Relaxed structures: Cc Ga2Se3(010) on F-43m TbNiSb(110)

2 cells of Ga2Se3(010) on 3 of TbNiSb(110), with [101] along [1-1-2]; the film is strained by +1.0% and −0.5% in the plane and −0.1% along its normal. The learned potential PET-MAD placed the film on the substrate, for up to three pairs of terminations. DFT then relaxed up to 6 Å on each side of the interface, with the rest of the substrate held and the rest of the film rigid, and the same atoms of each slab alone.

The interface (32 Ga, 30 Ni, 30 Sb, 48 Se and 30 Tb atoms), relaxed in r2SCAN+rVV10:
170
Lattice="4.466 6.3159 0 -8.932 6.3159 0 0 0 57.6" pbc="T T F"
Sb -6.699 6.381 6.745
Sb -2.233 6.381 6.745
Sb 2.233 6.381 6.745
Tb -2.236 3.202 6.806
Tb 2.23 3.202 6.806
Tb -2.236 9.518 6.806
Ni -0.003 1.513 6.997
Ni -4.47 7.829 6.997
Ni -0.004 7.829 6.997
Sb -4.468 3.17 9.03
Sb -0.002 3.17 9.03
Ni -2.233 4.714 9.047
Ni 2.233 4.714 9.047
Sb -4.468 9.486 9.03
Ni -2.233 11.03 9.047
Tb -4.465 6.309 9.054
Tb 0 6.309 9.054
Tb -4.465 12.625 9.054
Ni 0 1.579 11.279
Tb -2.233 3.158 11.279
Tb 2.233 3.158 11.279
Sb -6.699 6.316 11.279
Sb -2.233 6.316 11.279
Sb 2.233 6.316 11.279
Ni -4.466 7.895 11.279
Ni 0 7.895 11.279
Tb -2.233 9.474 11.279
Tb 0 0 13.512
Sb -4.466 3.158 13.512
Sb 0 3.158 13.512
Ni -6.699 4.737 13.512
Ni -2.233 4.737 13.512
Ni 2.233 4.737 13.512
Tb -4.466 6.316 13.512
Tb 0 6.316 13.512
Sb -4.466 9.474 13.512
Ni 0 1.579 15.745
Tb -2.233 3.158 15.745
Tb 2.233 3.158 15.745
Sb -6.699 6.316 15.745
Sb -2.233 6.316 15.745
Sb 2.233 6.316 15.745
Ni -4.466 7.895 15.745
Ni 0 7.895 15.745
Tb -2.233 9.474 15.745
Tb 0 0 17.978
Sb -4.466 3.158 17.978
Sb 0 3.158 17.978
Ni -6.699 4.737 17.978
Ni -2.233 4.737 17.978
Ni 2.233 4.737 17.978
Tb -4.466 6.316 17.978
Tb 0 6.316 17.978
Sb -4.466 9.474 17.978
Ni 0 1.579 20.211
Tb -2.233 3.158 20.211
Tb 2.233 3.158 20.211
Sb -6.699 6.316 20.211
Sb -2.233 6.316 20.211
Sb 2.233 6.316 20.211
Ni -4.466 7.895 20.211
Ni 0 7.895 20.211
Tb -2.233 9.474 20.211
Sb 0.008 3.148 22.395
Ni -6.696 4.739 22.435
Ni 2.23 4.738 22.422
Ni -2.234 4.758 22.407
Sb -4.477 9.466 22.424
Sb -0.006 9.473 22.414
Tb -4.471 6.317 22.478
Tb 0.005 6.312 22.469
Tb -4.471 12.621 22.451
Tb -2.212 3.12 24.57
Tb -6.715 9.434 24.614
Tb -2.255 9.405 24.615
Ni 0.014 1.542 24.661
Sb -6.727 6.282 24.738
Sb -2.231 6.32 24.714
Sb 2.249 6.308 24.73
Ni 0.015 7.874 24.73
Ni -4.496 7.858 24.772
Sb -4.479 3.338 26.676
Sb 0.012 3.334 26.713
Ni -2.326 4.744 26.692
Ni 2.313 4.762 26.82
Sb -4.494 9.708 26.765
Ni -2.252 10.941 26.8
Tb -4.525 6.418 27.148
Tb -0.056 0.305 27.151
Tb 0.065 6.414 27.163
Se -6.791 5.882 28.843
Ga -2.297 5.014 28.889
Ga 2.35 5.381 29.058
Se 2.106 7.889 29.072
Se -3.893 8.419 29.094
Se 0.026 4.762 29.814
Se 1.271 1.907 31.146
Ga -7.703 5.78 31.102
Ga -5.229 8.848 31.088
Ga -3.005 2.49 31.228
Se -3.273 4.968 31.176
Se -0.976 8.253 31.227
Se 3.415 4.956 31.276
Ga -1.025 5.869 31.61
Se -4.336 7.948 33.089
Se -2.047 1.704 33.214
Ga 0.1 2.61 33.18
Se -6.469 5.07 33.158
Ga -2.231 8.953 33.218
Se 0.363 5.076 33.394
Se -3.234 4.905 35.141
Se 3.465 4.905 35.141
Se -7.514 8.223 35.112
Se -0.815 8.223 35.112
Ga -7.768 5.779 35.185
Ga -1.069 5.779 35.185
Se -2.092 1.921 37
Se -4.325 8.237 37
Ga 0.253 2.636 37.14
Ga -4.215 5.792 37.076
Ga 2.484 5.792 37.076
Ga -1.98 8.951 37.14
Se -6.562 5.08 37.218
Se 0.137 5.08 37.218
Ga -3.3 2.619 39.031
Ga -5.533 8.935 39.031
Se 1.233 1.75 39.076
Se -3.05 5.064 39.105
Se -1.001 8.066 39.076
Se -5.283 11.38 39.105
Se -1.932 1.907 40.94
Se -4.165 8.223 40.94
Se -6.584 4.905 40.968
Se 0.115 4.905 40.968
Ga -4.419 5.779 41.013
Ga 2.28 5.779 41.013
Se 1.257 1.921 42.828
Se -0.976 8.237 42.828
Ga -7.564 5.792 42.904
Ga -0.865 5.792 42.904
Ga -3.096 2.636 42.968
Se -3.213 5.08 43.046
Se 3.486 5.08 43.046
Ga -5.329 8.951 42.968
Se -2.117 1.75 44.903
Ga 0.05 2.619 44.858
Se -6.4 5.064 44.933
Se 0.299 5.064 44.933
Se -4.35 8.066 44.903
Ga -2.183 8.935 44.858
Se -3.248 4.939 46.782
Se 3.451 4.939 46.782
Se -7.514 8.217 46.762
Se -0.815 8.217 46.762
Ga -7.765 5.761 46.858
Ga -1.066 5.761 46.858
Se -2.073 1.906 48.587
Se -4.306 8.222 48.587
Ga 0.234 2.662 48.769
Ga -4.155 5.767 48.791
Ga 2.544 5.767 48.791
Ga -1.999 8.978 48.769
Se -6.544 5.089 48.88
Se 0.155 5.089 48.88
Ga -3.481 2.945 50.235
Ga -5.714 9.261 50.235
Se -7.655 8.078 50.691
Se -0.956 8.078 50.691
Se -3.144 5.138 50.854
Se 3.555 5.138 50.854

The strained slab of Cc Ga2Se3(010) alone (32 Ga and 48 Se atoms), relaxed in r2SCAN+rVV10:
80
Lattice="4.466 6.3159 0 -8.932 6.3159 0 0 0 35.84" pbc="T T F"
Se -2.065 1.923 7.092
Se -4.296 8.24 7.091
Se -6.582 4.865 7.244
Se 0.118 4.862 7.244
Ga -4.645 6.046 7.703
Ga 2.054 6.046 7.703
Se 1.236 1.88 9.061
Se -1 8.193 9.062
Ga -3.075 2.558 9.155
Ga -7.623 5.77 9.166
Ga -0.924 5.768 9.165
Ga -5.304 8.874 9.157
Se -3.23 5.01 9.351
Se 3.469 5.009 9.351
Ga 0.012 2.548 11.083
Ga -2.222 8.864 11.084
Se -2.17 1.725 11.162
Se -6.442 5.003 11.175
Se 0.256 5.002 11.174
Se -4.402 8.039 11.164
Se -3.278 4.847 13.036
Se 3.421 4.847 13.036
Se -7.557 8.164 13.008
Se -0.858 8.164 13.008
Ga -7.811 5.72 13.081
Ga -1.113 5.72 13.081
Se -2.136 1.862 14.896
Se -4.369 8.178 14.896
Ga 0.21 2.577 15.035
Ga -4.258 5.734 14.972
Ga 2.441 5.734 14.972
Ga -2.023 8.893 15.035
Se -6.606 5.022 15.114
Se 0.094 5.022 15.114
Ga -3.343 2.561 16.926
Ga -5.576 8.876 16.926
Se 1.189 1.692 16.971
Se -3.094 5.005 17
Se -1.044 8.008 16.971
Se -5.327 11.321 17
Se -1.975 1.849 18.835
Se -4.208 8.164 18.835
Se -6.627 4.847 18.864
Se 0.072 4.847 18.864
Ga -4.462 5.72 18.908
Ga 2.237 5.72 18.908
Se 1.214 1.862 20.723
Se -1.019 8.178 20.723
Ga -7.608 5.734 20.799
Ga -0.909 5.734 20.799
Ga -3.14 2.577 20.863
Se -3.256 5.022 20.941
Se 3.443 5.022 20.941
Ga -5.373 8.893 20.863
Se -2.16 1.692 22.799
Ga 0.006 2.561 22.754
Se -6.443 5.005 22.828
Se 0.256 5.005 22.828
Se -4.393 8.008 22.799
Ga -2.227 8.876 22.754
Se -3.291 4.88 24.678
Se 3.408 4.88 24.678
Se -7.558 8.158 24.657
Se -0.859 8.158 24.657
Ga -7.808 5.702 24.754
Ga -1.109 5.703 24.754
Se -2.116 1.848 26.482
Se -4.349 8.164 26.482
Ga 0.191 2.604 26.664
Ga -4.198 5.708 26.686
Ga 2.501 5.709 26.686
Ga -2.042 8.92 26.664
Se -6.588 5.03 26.775
Se 0.112 5.03 26.775
Ga -3.525 2.887 28.131
Ga -5.758 9.203 28.131
Se -7.698 8.02 28.587
Se -0.999 8.02 28.587
Se -3.187 5.079 28.749
Se 3.512 5.079 28.749
